Relaxed crystal structures

Ba2Ir3O8 (R-3m), relaxed in r2SCAN:
{"group": "R-3m", "cell": {"a": 6.424, "c": 16.657}, "sites": [["Ba", "6c", 0, 0, 0.1433], ["Ir", "9e", 0.5, 0, 0], ["O", "6c", 0, 0, 0.3906], ["O", "18h", 0.8106, 0.1894, 0.0584]]}

Ca2Ir3O8 (R-3m), no spin, relaxed in r2SCAN:
{"group": "R-3m", "cell": {"a": 6.258, "c": 14.953}, "sites": [["Ca", "6c", 0, 0, 0.1462], ["Ir", "9e", 0.5, 0, 0], ["O", "6c", 0, 0, 0.3958], ["O", "18h", 0.8156, 0.1844, 0.0684]]}

Ca2Ir3O8 (C2/m), no spin, relaxed in r2SCAN:
{"group": "C2/m", "cell": {"a": 10.808, "b": 6.304, "c": 5.309, "beta": 111.31}, "sites": [["Ca", "4i", 0.2799, 0, 0.8386], ["Ir", "2a", 0, 0, 0], ["Ir", "4h", 0, 0.2553, 0.5], ["O", "4i", 0.097, 0, 0.4148], ["O", "4i", 0.3988, 0, 0.5545], ["O", "8j", 0.1042, 0.2205, 0.8926]]}
